Relaxed point defects in Ca7Ba6 (C2/m)

Each is one defect in a periodic cell, named by the atoms that it adds and removes. Nearby atoms may have rearranged, and its site needn't be the most stable one. Unless it was free, the lattice is the bulk crystal's, which may come from another functional.

One Ba vacancy (Ba23Ca28), relaxed in PBEsol:
51
Lattice="0 13.0895 0 13.7551 0 -0.0973 19.1727 13.0895 -14.0703" pbc="T T T"
Ca 26.145 16.358 -14.111
Ca 26.145 22.911 -14.111
Ca 18.706 13.089 -13.603
Ca 22.908 19.634 -13.102
Ca 22.637 13.089 -12.973
Ca 29.759 16.2 -13.018
Ca 29.759 23.068 -13.018
Ba 26.792 19.634 -12.067
Ba 26.889 13.089 -11.955
Ba 19.965 16.473 -12.017
Ba 19.965 22.795 -12.017
Ba 23.821 16.37 -10.978
Ba 23.821 22.899 -10.978
Ba 17 19.634 -10.922
Ca 20.315 13.089 -9.867
Ca 20.935 19.634 -9.867
Ca 13.79 9.659 -9.79
Ca 13.79 16.52 -9.79
Ca 17.435 10.073 -8.876
Ca 17.435 16.106 -8.876
Ca 24.515 19.634 -8.784
Ca 24.179 13.089 -8.744
Ba 14.482 13.089 -7.774
Ba 21.315 9.887 -7.669
Ba 21.315 16.292 -7.669
Ba 14.527 19.634 -7.546
Ba 18.487 6.545 -6.723
Ba 11.586 9.815 -6.546
Ba 11.586 16.363 -6.546
Ba 18.368 13.089 -6.332
Ca 8.59 6.545 -5.56
Ca 15.479 9.89 -5.523
Ca 15.479 16.289 -5.523
Ca 8.489 13.089 -5.321
Ca 12.126 13.089 -4.407
Ca 12.186 6.545 -4.276
Ca 19.087 9.779 -4.34
Ca 19.087 16.4 -4.34
Ba 16.085 6.545 -3.345
Ba 9.175 3.338 -3.228
Ba 9.175 9.751 -3.228
Ba 15.826 13.089 -3.03
Ba 6.291 6.545 -2.175
Ba 13.104 3.211 -2.15
Ba 13.104 9.878 -2.15
Ba 6.069 13.089 -2.066
Ca 9.949 13.089 -1.305
Ca 3.318 3.327 -1.051
Ca 3.318 9.763 -1.051
Ca 10.2 6.545 -1.012
Ca 0.121 6.545 -0.081

One Ca vacancy (Ba24Ca27), relaxed in PBEsol:
51
Lattice="0 13.0895 0 13.7551 0 -0.0973 19.1727 13.0895 -14.0703" pbc="T T T"
Ca 22.583 13.089 -13.115
Ca 29.539 16.457 -13.114
Ca 22.785 19.634 -13.085
Ca 29.539 22.812 -13.114
Ba 26.658 13.089 -12.084
Ba 19.762 16.25 -12.063
Ba 19.762 23.019 -12.063
Ba 26.673 19.634 -12.014
Ba 16.987 13.089 -11.101
Ba 23.718 16.325 -10.987
Ba 23.718 22.943 -10.987
Ba 16.871 19.634 -10.902
Ca 20.685 19.634 -9.949
Ca 13.807 9.824 -9.818
Ca 13.807 16.355 -9.818
Ca 20.782 13.089 -9.67
Ca 24.272 19.634 -8.775
Ca 17.427 9.849 -8.726
Ca 24.386 13.089 -8.69
Ca 17.427 16.33 -8.726
Ba 21.289 9.763 -7.661
Ba 14.479 13.089 -7.669
Ba 21.289 16.416 -7.661
Ba 14.396 19.634 -7.588
Ba 18.405 6.545 -6.62
Ba 11.515 9.762 -6.548
Ba 18.327 13.089 -6.544
Ba 11.515 16.417 -6.548
Ca 15.377 9.849 -5.483
Ca 8.419 13.089 -5.518
Ca 15.377 16.33 -5.483
Ca 8.529 6.545 -5.435
Ca 12.024 13.089 -4.542
Ca 18.997 9.824 -4.392
Ca 18.997 16.355 -4.392
Ca 12.116 6.545 -4.257
Ba 15.931 6.545 -3.306
Ba 9.086 3.237 -3.223
Ba 9.086 9.852 -3.223
Ba 15.822 13.089 -3.115
Ba 6.13 6.545 -2.195
Ba 13.043 3.156 -2.143
Ba 13.043 9.934 -2.143
Ba 6.145 13.089 -2.126
Ca 3.265 3.368 -1.095
Ca 10.016 6.545 -1.123
Ca 3.265 9.722 -1.095
Ca 10.214 13.089 -1.099
Ca 6.816 3.318 -0.07
Ca 13.691 6.545 -0.118
Ca 6.816 9.772 -0.07
